Relaxed structures from a DFT study of Pd on Ru's site at the antiphase boundary on (110) in RuAl (Pm-3m)

They can include metastable forms and reference structures, such as a clean host or a free molecule. Learned potentials proposed many of the starting structures, and made any amorphous part.

A guest at one site (Al66PdRu65), relaxed in r2SCAN:
132
Lattice="0 8.4377 0 -8.9495 0 0 -1.4916 0.5593 23.3739" pbc="T T T"
Ru -8.94 1.811 0.944
Ru -5.958 1.811 0.941
Ru -2.972 1.811 0.942
Al -7.45 3.922 0.945
Al -4.466 3.921 0.942
Al -1.482 3.922 0.945
Ru -8.94 6.029 0.946
Ru -5.957 6.029 0.947
Ru -2.973 6.03 0.947
Al -7.451 8.14 0.944
Al -4.466 8.14 0.942
Al -1.481 8.14 0.944
Al -4.465 1.812 3.044
Ru -5.953 3.923 3.05
Ru -5.957 8.139 3.047
Ru -2.972 8.139 3.048
Al -7.448 1.813 3.052
Al -1.481 1.813 3.053
Ru -8.939 3.923 3.052
Ru -2.975 3.922 3.05
Al -7.45 6.03 3.062
Al -4.464 6.032 3.06
Al -1.48 6.03 3.062
Ru -8.938 8.139 3.052
Ru -5.946 1.814 5.148
Ru -2.983 1.813 5.149
Ru -8.939 1.815 5.157
Al -7.443 3.921 5.161
Al -4.465 3.926 5.17
Al -1.488 3.921 5.161
Ru -8.94 6.034 5.167
Ru -5.956 6.033 5.165
Ru -2.973 6.034 5.166
Al -7.446 8.14 5.162
Al -4.466 8.135 5.159
Al -1.484 8.141 5.162
Al -7.427 1.8 7.212
Al -1.504 1.8 7.213
Al -4.466 1.803 7.253
Ru -8.941 3.914 7.28
Ru -5.962 3.905 7.292
Ru -2.97 3.905 7.292
Al -7.445 6.021 7.261
Al -4.466 6.015 7.258
Al -1.486 6.02 7.262
Ru -8.941 8.128 7.285
Ru -5.952 8.135 7.284
Ru -2.98 8.135 7.283
Al -4.463 3.943 9.318
Al -7.454 3.967 9.334
Al -1.475 3.965 9.335
Al -7.413 8.12 9.316
Al -1.515 8.12 9.316
Al -4.464 8.168 9.325
Pd -8.937 1.763 9.386
Ru -5.969 1.833 9.49
Ru -2.959 1.832 9.489
Ru -8.939 6.043 9.48
Ru -5.941 6.035 9.481
Ru -2.986 6.035 9.482
Ru -7.431 2.383 11.579
Ru -4.471 2.365 11.573
Ru -1.511 2.383 11.579
Ru -7.463 6.6 11.578
Ru -4.472 6.591 11.576
Ru -1.482 6.6 11.578
Al -8.947 4.464 11.738
Al -5.961 4.477 11.736
Al -2.981 4.476 11.737
Al -8.946 8.716 11.742
Al -5.969 8.678 11.74
Al -2.973 8.679 11.739
Al -8.946 2.389 13.799
Al -5.967 2.387 13.792
Al -2.969 2.388 13.79
Ru -7.45 4.499 13.771
Ru -4.47 4.492 13.767
Ru -1.488 4.5 13.771
Al -8.944 6.607 13.796
Al -5.961 6.609 13.792
Al -2.979 6.608 13.794
Ru -7.455 8.714 13.778
Ru -4.469 8.718 13.77
Ru -1.484 8.713 13.779
Ru -7.453 2.377 15.89
Ru -4.47 2.378 15.885
Ru -1.488 2.378 15.891
Al -8.945 4.49 15.888
Al -5.962 4.488 15.888
Al -2.979 4.489 15.887
Ru -7.453 6.595 15.889
Ru -4.472 6.595 15.886
Ru -1.488 6.595 15.889
Al -8.945 8.708 15.893
Al -5.96 8.708 15.889
Al -2.98 8.707 15.89
Al -8.945 2.379 17.994
Al -5.961 2.378 17.992
Al -2.981 2.378 17.993
Ru -7.454 4.488 18.001
Ru -4.471 4.489 17.999
Ru -1.489 4.488 18
Al -8.945 6.597 17.992
Al -5.962 6.597 17.992
Al -2.98 6.598 17.992
Ru -7.454 8.708 18.002
Ru -4.472 8.707 18.001
Ru -1.487 8.708 18.002
Ru -7.453 2.38 20.103
Ru -4.47 2.38 20.104
Ru -1.487 2.38 20.103
Al -8.944 4.488 20.107
Al -5.961 4.488 20.106
Al -2.979 4.488 20.107
Ru -7.453 6.599 20.104
Ru -4.471 6.599 20.104
Ru -1.487 6.598 20.102
Al -8.945 8.707 20.107
Al -5.96 8.707 20.108
Al -2.978 8.707 20.106
Al -8.943 2.375 22.21
Al -5.959 2.375 22.21
Al -2.976 2.375 22.21
Ru -7.451 4.485 22.212
Ru -4.467 4.484 22.212
Ru -1.485 4.484 22.212
Al -8.943 6.593 22.211
Al -5.959 6.594 22.213
Al -2.976 6.594 22.211
Ru -7.452 8.702 22.212
Ru -4.467 8.703 22.212
Ru -1.485 8.702 22.211

A guest at one site (Al66PdRu65), relaxed in r2SCAN:
132
Lattice="0 8.4377 0 -8.9495 0 0 -1.4916 0.5593 23.3739" pbc="T T T"
Ru -8.94 1.816 0.945
Ru -5.957 1.814 0.945
Ru -2.972 1.815 0.945
Al -7.455 3.925 0.948
Al -4.466 3.924 0.942
Al -1.477 3.925 0.949
Ru -8.939 6.031 0.947
Ru -5.957 6.032 0.947
Ru -2.972 6.031 0.947
Al -7.453 8.143 0.939
Al -4.465 8.143 0.923
Al -1.479 8.143 0.939
Ru -5.956 3.927 3.046
Ru -2.972 3.927 3.047
Ru -8.938 8.146 3.046
Ru -5.942 8.145 3.029
Ru -2.986 8.145 3.029
Al -7.451 1.817 3.061
Al -4.464 1.823 3.057
Al -1.478 1.817 3.06
Ru -8.938 3.926 3.061
Al -7.452 6.036 3.064
Al -4.465 6.03 3.061
Al -1.477 6.035 3.063
Al -7.411 8.146 5.109
Al -1.518 8.146 5.109
Ru -8.94 1.802 5.179
Ru -5.956 1.82 5.16
Ru -2.973 1.82 5.16
Al -7.45 3.927 5.165
Al -4.465 3.927 5.156
Al -1.479 3.927 5.165
Ru -5.957 6.039 5.165
Ru -2.972 6.039 5.164
Ru -8.939 6.059 5.185
Al -4.465 8.145 5.162
Al -4.466 1.798 7.253
Al -7.413 1.854 7.254
Al -1.518 1.854 7.254
Ru -8.941 3.917 7.289
Ru -5.941 3.922 7.285
Ru -2.991 3.921 7.286
Al -7.421 5.987 7.26
Al -4.465 6.04 7.258
Al -1.51 5.986 7.26
Pd -8.941 8.145 7.276
Ru -5.984 8.138 7.285
Ru -2.946 8.137 7.285
Al -7.448 3.948 9.32
Al -1.479 3.948 9.321
Al -4.464 3.954 9.33
Al -4.463 8.168 9.314
Al -7.417 8.171 9.37
Al -1.509 8.17 9.372
Ru -8.937 1.797 9.452
Ru -5.952 1.828 9.476
Ru -2.974 1.828 9.476
Ru -5.956 6.048 9.48
Ru -2.969 6.047 9.48
Ru -8.937 6.06 9.466
Ru -7.461 2.359 11.563
Ru -4.473 2.36 11.572
Ru -1.486 2.36 11.564
Ru -7.452 6.58 11.58
Ru -4.472 6.572 11.577
Ru -1.494 6.581 11.581
Al -8.948 4.465 11.727
Al -5.966 4.453 11.733
Al -2.978 4.453 11.734
Al -8.947 8.674 11.737
Al -5.958 8.675 11.744
Al -2.986 8.676 11.745
Al -8.945 2.382 13.789
Al -5.965 2.381 13.791
Al -2.975 2.381 13.791
Ru -7.455 4.49 13.767
Ru -4.47 4.486 13.768
Ru -1.486 4.489 13.768
Al -8.945 6.6 13.796
Al -5.96 6.599 13.796
Al -2.98 6.599 13.797
Ru -7.454 8.708 13.771
Ru -4.47 8.709 13.774
Ru -1.486 8.708 13.772
Ru -7.455 2.373 15.887
Ru -4.471 2.372 15.886
Ru -1.487 2.372 15.888
Al -8.945 4.484 15.886
Al -5.962 4.484 15.885
Al -2.98 4.483 15.886
Ru -7.454 6.59 15.89
Ru -4.471 6.591 15.89
Ru -1.488 6.59 15.891
Al -8.944 8.702 15.888
Al -5.964 8.703 15.888
Al -2.978 8.702 15.889
Al -8.945 2.374 17.992
Al -5.962 2.374 17.991
Al -2.98 2.374 17.991
Ru -7.453 4.484 17.999
Ru -4.472 4.484 17.999
Ru -1.489 4.484 18
Al -8.945 6.593 17.994
Al -5.963 6.593 17.994
Al -2.98 6.593 17.993
Ru -7.454 8.703 17.999
Ru -4.472 8.703 17.999
Ru -1.488 8.704 17.999
Ru -7.453 2.379 20.103
Ru -4.47 2.378 20.103
Ru -1.487 2.379 20.102
Al -8.944 4.486 20.105
Al -5.961 4.486 20.108
Al -2.979 4.486 20.105
Ru -7.454 6.597 20.104
Ru -4.471 6.597 20.104
Ru -1.487 6.596 20.104
Al -8.945 8.705 20.102
Al -5.961 8.705 20.105
Al -2.978 8.705 20.102
Al -8.943 2.376 22.211
Al -5.959 2.375 22.211
Al -2.976 2.376 22.211
Ru -7.452 4.484 22.213
Ru -4.466 4.484 22.213
Ru -1.485 4.484 22.21
Al -8.943 6.593 22.212
Al -5.959 6.594 22.212
Al -2.976 6.594 22.212
Ru -7.454 8.703 22.207
Ru -4.464 8.703 22.207
Ru -1.484 8.703 22.207

A guest at one site (Al66PdRu65), relaxed in r2SCAN:
132
Lattice="0 8.4377 0 -8.9495 0 0 -1.4916 0.5593 23.3739" pbc="T T T"
Ru -8.94 1.814 0.943
Ru -5.946 1.813 0.929
Ru -2.985 1.813 0.931
Al -7.454 3.925 0.947
Al -4.466 3.929 0.943
Al -1.478 3.924 0.947
Ru -5.958 6.032 0.941
Ru -2.972 6.032 0.941
Al -7.454 8.142 0.948
Al -4.466 8.138 0.944
Al -1.478 8.143 0.948
Ru -8.94 6.032 0.952
Al -7.418 1.816 3.015
Al -1.511 1.816 3.015
Ru -5.956 3.927 3.047
Ru -2.972 3.927 3.047
Al -4.465 6.036 3.044
Ru -5.956 8.144 3.048
Ru -2.972 8.144 3.048
Al -4.465 1.817 3.063
Ru -8.939 3.909 3.067
Al -7.452 6.036 3.06
Al -1.477 6.036 3.061
Ru -8.939 8.162 3.068
Pd -8.94 1.82 5.168
Ru -5.983 1.819 5.165
Ru -2.945 1.819 5.164
Al -4.465 3.906 5.162
Al -7.417 3.97 5.162
Al -1.513 3.97 5.161
Ru -8.94 6.038 5.166
Ru -5.931 6.038 5.161
Ru -2.999 6.038 5.162
Al -7.419 8.103 5.164
Al -1.511 8.103 5.163
Al -4.465 8.164 5.164
Al -7.414 1.81 7.303
Al -4.466 1.809 7.255
Al -1.517 1.81 7.303
Ru -8.941 3.899 7.264
Ru -5.957 3.922 7.284
Ru -2.974 3.922 7.285
Al -7.449 6.03 7.252
Al -4.466 6.028 7.27
Al -1.482 6.03 7.252
Ru -5.957 8.138 7.285
Ru -2.974 8.138 7.286
Ru -8.941 8.163 7.265
Al -7.449 3.949 9.315
Al -1.479 3.949 9.316
Al -4.464 3.952 9.321
Al -7.452 8.166 9.315
Al -4.464 8.165 9.32
Al -1.475 8.165 9.315
Ru -8.939 1.829 9.479
Ru -5.949 1.828 9.491
Ru -2.979 1.827 9.491
Ru -8.937 6.04 9.463
Ru -5.957 6.045 9.48
Ru -2.969 6.045 9.48
Ru -7.455 2.359 11.579
Ru -4.472 2.361 11.586
Ru -1.49 2.359 11.58
Ru -7.458 6.578 11.571
Ru -4.472 6.577 11.574
Ru -1.488 6.578 11.571
Al -8.947 4.455 11.726
Al -5.964 4.455 11.733
Al -2.979 4.455 11.733
Al -8.947 8.675 11.733
Al -5.964 8.671 11.733
Al -2.979 8.672 11.734
Al -8.944 2.382 13.795
Al -5.963 2.382 13.796
Al -2.977 2.382 13.796
Ru -7.454 4.49 13.767
Ru -4.469 4.49 13.77
Ru -1.485 4.491 13.768
Al -8.944 6.601 13.792
Al -5.962 6.6 13.792
Al -2.977 6.6 13.793
Ru -7.453 8.708 13.769
Ru -4.47 8.708 13.769
Ru -1.486 8.708 13.77
Ru -7.454 2.373 15.889
Ru -4.471 2.373 15.888
Ru -1.487 2.373 15.889
Al -8.945 4.485 15.886
Al -5.963 4.484 15.885
Al -2.979 4.485 15.886
Ru -7.453 6.592 15.888
Ru -4.471 6.592 15.888
Ru -1.488 6.591 15.889
Al -8.945 8.703 15.886
Al -5.962 8.704 15.886
Al -2.979 8.703 15.886
Al -8.945 2.375 17.99
Al -5.962 2.375 17.991
Al -2.979 2.375 17.99
Ru -7.454 4.485 17.999
Ru -4.472 4.485 17.999
Ru -1.488 4.486 17.999
Al -8.945 6.594 17.992
Al -5.962 6.594 17.994
Al -2.98 6.594 17.992
Ru -7.454 8.703 17.999
Ru -4.472 8.703 17.999
Ru -1.488 8.704 17.999
Ru -7.455 2.379 20.1
Ru -4.468 2.378 20.099
Ru -1.487 2.378 20.1
Al -8.944 4.487 20.105
Al -5.961 4.486 20.106
Al -2.978 4.487 20.105
Ru -7.454 6.597 20.105
Ru -4.469 6.597 20.104
Ru -1.487 6.597 20.101
Al -8.944 8.705 20.106
Al -5.961 8.706 20.106
Al -2.978 8.705 20.106
Al -8.945 2.375 22.208
Al -5.959 2.375 22.196
Al -2.974 2.376 22.208
Ru -7.452 4.485 22.212
Ru -4.467 4.486 22.212
Ru -1.484 4.486 22.21
Al -8.947 6.594 22.214
Al -5.959 6.594 22.21
Al -2.971 6.594 22.214
Ru -7.452 8.703 22.212
Ru -4.467 8.703 22.212
Ru -1.485 8.702 22.211

A guest at one site (Al66PdRu65), relaxed in r2SCAN:
132
Lattice="0 8.4377 0 -8.9495 0 0 -1.4916 0.5593 23.3739" pbc="T T T"
Pd -8.94 1.812 0.944
Ru -5.98 1.812 0.946
Ru -2.949 1.812 0.946
Al -4.466 3.904 0.943
Al -7.423 3.962 0.944
Al -1.509 3.963 0.944
Ru -8.94 6.031 0.947
Ru -5.933 6.031 0.946
Ru -2.997 6.03 0.947
Al -7.423 8.101 0.944
Al -1.509 8.101 0.944
Al -4.466 8.16 0.944
Ru -8.939 3.909 3.038
Ru -8.939 8.156 3.038
Al -7.422 1.815 3.098
Al -4.464 1.815 3.054
Al -1.508 1.815 3.098
Ru -5.956 3.924 3.053
Ru -2.972 3.925 3.053
Al -7.451 6.033 3.057
Al -4.465 6.034 3.07
Al -1.478 6.033 3.057
Ru -5.957 8.142 3.053
Ru -2.972 8.141 3.054
Ru -8.94 1.817 5.165
Ru -5.946 1.817 5.176
Ru -2.984 1.817 5.177
Al -7.452 3.925 5.162
Al -4.465 3.929 5.164
Al -1.478 3.925 5.162
Ru -8.939 6.037 5.158
Ru -5.957 6.036 5.167
Ru -2.973 6.036 5.167
Al -7.452 8.143 5.162
Al -4.465 8.139 5.165
Al -1.478 8.143 5.163
Al -7.452 1.807 7.261
Al -4.467 1.808 7.272
Al -1.48 1.807 7.261
Ru -8.941 3.92 7.283
Ru -5.958 3.919 7.282
Ru -2.974 3.919 7.282
Al -7.454 6.026 7.256
Al -4.466 6.026 7.261
Al -1.478 6.026 7.256
Ru -8.941 8.136 7.283
Ru -5.958 8.137 7.283
Ru -2.974 8.137 7.283
Al -7.448 3.952 9.319
Al -4.464 3.952 9.319
Al -1.481 3.953 9.319
Al -7.448 8.171 9.319
Al -4.464 8.17 9.32
Al -1.481 8.17 9.319
Ru -8.94 1.829 9.48
Ru -5.957 1.829 9.48
Ru -2.971 1.828 9.479
Ru -8.938 6.049 9.479
Ru -5.955 6.048 9.477
Ru -2.971 6.047 9.476
Ru -7.454 2.364 11.576
Ru -4.472 2.363 11.575
Ru -1.488 2.363 11.576
Ru -7.455 6.582 11.575
Ru -4.473 6.581 11.573
Ru -1.489 6.581 11.575
Al -8.945 4.459 11.732
Al -5.963 4.459 11.732
Al -2.98 4.459 11.731
Al -8.945 8.677 11.732
Al -5.963 8.677 11.732
Al -2.98 8.677 11.732
Al -8.944 2.383 13.79
Al -5.961 2.383 13.792
Al -2.978 2.383 13.79
Ru -7.452 4.492 13.769
Ru -4.469 4.491 13.768
Ru -1.486 4.492 13.768
Al -8.944 6.602 13.791
Al -5.96 6.602 13.793
Al -2.979 6.602 13.791
Ru -7.452 8.71 13.768
Ru -4.469 8.71 13.768
Ru -1.486 8.709 13.768
Ru -7.455 2.374 15.884
Ru -4.468 2.374 15.884
Ru -1.487 2.374 15.885
Al -8.945 4.486 15.885
Al -5.961 4.485 15.886
Al -2.978 4.486 15.885
Ru -7.455 6.593 15.889
Ru -4.47 6.593 15.888
Ru -1.488 6.592 15.886
Al -8.945 8.704 15.885
Al -5.961 8.705 15.885
Al -2.978 8.704 15.885
Al -8.947 2.375 17.988
Al -5.962 2.375 17.976
Al -2.977 2.375 17.988
Ru -7.455 4.486 17.999
Ru -4.47 4.486 17.999
Ru -1.488 4.487 17.999
Al -8.95 6.594 17.994
Al -5.962 6.594 17.99
Al -2.975 6.594 17.994
Ru -7.455 8.703 17.999
Ru -4.47 8.703 17.999
Ru -1.487 8.703 17.998
Ru -7.443 2.378 20.086
Ru -4.481 2.378 20.087
Ru -1.486 2.378 20.098
Al -8.948 4.487 20.109
Al -5.961 4.491 20.106
Al -2.974 4.486 20.109
Ru -7.455 6.597 20.098
Ru -4.469 6.597 20.099
Ru -1.488 6.597 20.107
Al -8.948 8.705 20.109
Al -5.961 8.7 20.106
Al -2.974 8.705 20.109
Al -8.913 2.375 22.169
Al -5.96 2.374 22.215
Al -3.005 2.375 22.168
Ru -7.452 4.485 22.209
Ru -4.467 4.485 22.21
Ru -1.484 4.469 22.224
Al -8.946 6.593 22.213
Al -5.959 6.593 22.2
Al -2.973 6.593 22.214
Ru -7.452 8.701 22.209
Ru -4.467 8.701 22.209
Ru -1.485 8.717 22.224

A guest at one site (Al66PdRu65), relaxed in r2SCAN:
132
Lattice="0 8.4377 0 -8.9495 0 0 -1.4916 0.5593 23.3739" pbc="T T T"
Ru -8.939 1.813 0.949
Ru -5.957 1.798 0.932
Ru -2.973 1.813 0.949
Al -7.446 3.923 0.943
Al -4.469 3.923 0.943
Ru -8.939 6.03 0.949
Ru -5.957 6.045 0.933
Ru -2.974 6.03 0.949
Al -1.482 8.142 0.941
Al -1.483 3.923 0.956
Al -7.477 8.142 0.986
Al -4.438 8.142 0.986
Ru -5.956 3.924 3.047
Al -7.443 1.815 3.054
Al -4.469 1.815 3.054
Al -1.482 1.82 3.058
Ru -8.938 3.924 3.057
Ru -2.973 3.924 3.056
Al -7.444 6.033 3.055
Al -4.469 6.033 3.055
Al -1.481 6.029 3.057
Ru -8.95 8.143 3.069
Ru -5.956 8.142 3.055
Ru -2.962 8.143 3.067
Ru -8.939 1.817 5.162
Ru -5.957 1.818 5.163
Ru -2.974 1.818 5.162
Al -7.443 3.924 5.163
Al -4.47 3.924 5.163
Al -1.482 3.923 5.167
Ru -8.939 6.035 5.162
Ru -5.956 6.034 5.163
Ru -2.974 6.034 5.162
Al -7.446 8.142 5.169
Al -4.467 8.143 5.168
Al -1.483 8.143 5.181
Al -7.449 1.807 7.258
Al -4.466 1.807 7.258
Al -1.483 1.807 7.258
Ru -8.94 3.918 7.282
Ru -5.957 3.918 7.285
Ru -2.975 3.918 7.282
Al -7.448 6.025 7.258
Al -4.466 6.025 7.258
Al -1.483 6.026 7.258
Ru -8.939 8.137 7.286
Ru -5.958 8.137 7.285
Ru -2.976 8.137 7.286
Al -7.448 3.95 9.32
Al -4.463 3.951 9.32
Al -1.481 3.95 9.318
Al -7.447 8.169 9.321
Al -4.464 8.169 9.322
Al -1.481 8.169 9.32
Ru -8.938 1.827 9.476
Ru -5.955 1.827 9.476
Ru -2.972 1.828 9.477
Ru -8.938 6.046 9.476
Ru -5.956 6.046 9.477
Ru -2.972 6.047 9.477
Ru -7.454 2.364 11.573
Ru -4.472 2.364 11.574
Ru -1.489 2.363 11.573
Ru -7.455 6.582 11.574
Ru -4.472 6.583 11.574
Ru -1.489 6.581 11.573
Al -8.947 4.458 11.73
Al -5.962 4.459 11.73
Al -2.979 4.459 11.732
Al -8.946 8.678 11.728
Al -5.963 8.678 11.728
Al -2.979 8.678 11.73
Al -8.944 2.384 13.792
Al -5.962 2.384 13.792
Al -2.977 2.383 13.792
Ru -7.453 4.492 13.765
Ru -4.47 4.492 13.768
Ru -1.486 4.492 13.768
Al -8.944 6.602 13.792
Al -5.962 6.602 13.792
Al -2.977 6.603 13.792
Ru -7.453 8.71 13.764
Ru -4.471 8.711 13.764
Ru -1.484 8.71 13.764
Ru -7.454 2.375 15.887
Ru -4.471 2.375 15.888
Ru -1.487 2.375 15.888
Al -8.94 4.486 15.887
Al -5.967 4.486 15.887
Al -2.979 4.486 15.883
Ru -7.454 6.592 15.887
Ru -4.472 6.592 15.888
Ru -1.487 6.592 15.888
Al -8.943 8.705 15.881
Al -5.964 8.705 15.881
Al -2.978 8.705 15.869
Al -8.941 2.376 17.995
Al -5.966 2.376 17.995
Al -2.979 2.38 17.993
Ru -7.454 4.486 18.003
Ru -4.472 4.486 17.993
Ru -1.487 4.486 17.994
Al -8.941 6.594 17.995
Al -5.967 6.594 17.995
Al -2.979 6.589 17.992
Ru -7.454 8.705 17.995
Ru -4.46 8.704 17.981
Ru -1.499 8.705 17.983
Ru -7.454 2.364 20.117
Ru -4.471 2.38 20.101
Ru -1.487 2.379 20.101
Al -8.941 4.487 20.107
Al -5.964 4.487 20.107
Al -2.978 4.486 20.094
Ru -7.453 6.612 20.117
Ru -4.471 6.596 20.101
Ru -1.487 6.596 20.101
Al -8.973 8.705 20.064
Al -5.933 8.705 20.064
Al -2.978 8.705 20.109
Al -8.969 2.415 22.212
Al -5.932 2.415 22.212
Al -2.976 2.357 22.212
Ru -7.451 4.484 22.212
Ru -4.445 4.485 22.212
Ru -1.507 4.484 22.212
Al -8.969 6.554 22.211
Al -5.932 6.554 22.212
Al -2.976 6.611 22.212
Pd -7.451 8.703 22.212
Ru -4.491 8.703 22.212
Ru -1.461 8.703 22.212
